Relaxed point defects in Hf3Mg2Li2N6 (R-3m)

Each is one defect in a periodic cell, named by the atoms that it adds and removes. Nearby atoms may have rearranged, and its site needn't be the most stable one. Unless it was free, the lattice is the bulk crystal's, which may come from another functional.

One N vacancy (Hf27Li18Mg18N53), relaxed in r2SCAN:
116
Lattice="4.8008 8.3153 0 -9.6017 0 0 1.6003 12.011 15.6752" pbc="T T T"
Hf -6.402 5.536 0.021
Hf -4.795 8.318 0.02
Hf 1.594 8.318 0.021
N -6.403 1.847 1.209
N -3.191 1.853 1.206
N -0.013 1.853 1.207
N -4.792 4.625 1.206
N 1.587 4.625 1.206
N -3.203 7.377 1.207
N -0.002 7.377 1.206
N 3.198 7.39 1.208
Mg -6.401 3.69 2.564
Mg -3.25 3.667 2.58
Mg 0.05 3.666 2.58
Mg -4.79 6.462 2.559
Mg -1.601 6.525 2.58
Mg 1.591 6.462 2.559
Mg -3.195 9.242 2.564
Mg -0.005 9.242 2.564
Mg 3.202 9.251 2.559
N -6.4 5.543 3.897
N -3.196 5.543 3.889
N -0.001 5.543 3.89
N -4.798 8.317 3.897
N -1.599 8.318 3.894
N 1.6 8.317 3.897
N -3.197 11.087 3.894
N -0.001 11.087 3.894
N 3.202 11.091 3.889
Hf -7.999 4.622 5.115
Hf -4.801 4.622 5.115
Hf -1.599 4.62 5.097
Hf -6.4 7.392 5.096
Hf -3.202 7.393 5.115
Hf 0.004 7.392 5.115
Hf -4.801 10.161 5.115
Hf -1.599 10.164 5.111
Hf 1.602 10.161 5.115
N -8.003 6.466 6.322
N -4.8 6.466 6.321
N -1.601 6.467 6.322
N -6.402 9.241 6.321
N -3.201 9.239 6.323
N 0 9.239 6.323
N -4.801 12.011 6.322
N -1.6 12.011 6.323
N 1.599 12.011 6.321
Li -6.4 5.548 7.197
Li -3.196 5.541 7.195
Li -0.004 5.541 7.196
Li -4.805 8.313 7.198
Li -1.599 8.316 7.198
Li 1.605 8.314 7.197
Li -3.199 11.087 7.198
Li 0.001 11.088 7.198
Li 3.2 11.093 7.195
Li -6.401 9.242 8.48
Li -3.202 9.238 8.48
Li 0.001 9.24 8.479
Li -4.801 12.008 8.479
Li -1.599 12.011 8.479
Li 1.598 12.01 8.479
Li -3.201 14.782 8.478
Li 0.003 14.781 8.48
Li 3.198 14.784 8.479
N 1.6 8.316 9.349
N -1.599 13.859 9.349
N -4.8 8.316 9.35
N -1.598 8.316 9.35
N -3.199 11.088 9.35
N 0.001 11.088 9.351
N 3.201 11.088 9.351
N 1.602 13.858 9.351
N 4.802 13.859 9.351
Hf -4.802 10.161 10.568
Hf -1.602 10.162 10.564
Hf 1.6 10.162 10.565
Hf -3.202 12.934 10.56
Hf -0.001 12.935 10.565
Hf 3.2 12.934 10.56
Hf -1.6 15.707 10.566
Hf 1.598 15.707 10.568
Hf 4.8 15.706 10.56
N -6.404 9.239 11.78
N -3.201 9.239 11.78
N -0.002 9.238 11.783
N -4.802 12.009 11.781
N -1.602 12.01 11.783
N 1.599 12.01 11.783
N -3.201 14.783 11.781
N -0.002 14.781 11.78
N 3.198 14.783 11.781
Mg -6.401 11.104 13.099
Mg -3.201 11.103 13.1
Mg -0.001 11.087 13.106
Mg -1.616 13.849 13.099
Mg -4.802 13.858 13.115
Mg 1.615 13.85 13.099
Mg -3.217 16.622 13.099
Mg 0.001 16.631 13.119
Mg 3.214 16.622 13.1
N -6.403 12.934 14.466
N -3.196 12.934 14.465
N 0.003 12.942 14.463
N -4.799 15.711 14.465
N -1.584 15.716 14.482
N 1.588 15.716 14.479
N -3.193 18.477 14.463
N 0.002 18.464 14.479
N 3.196 18.476 14.463
Hf -0.001 14.715 15.608
Hf -1.659 17.587 15.608
Hf 1.657 17.587 15.613
Hf -4.802 12.012 15.671
Hf -3.203 14.781 15.671
Hf 3.201 14.781 15.671
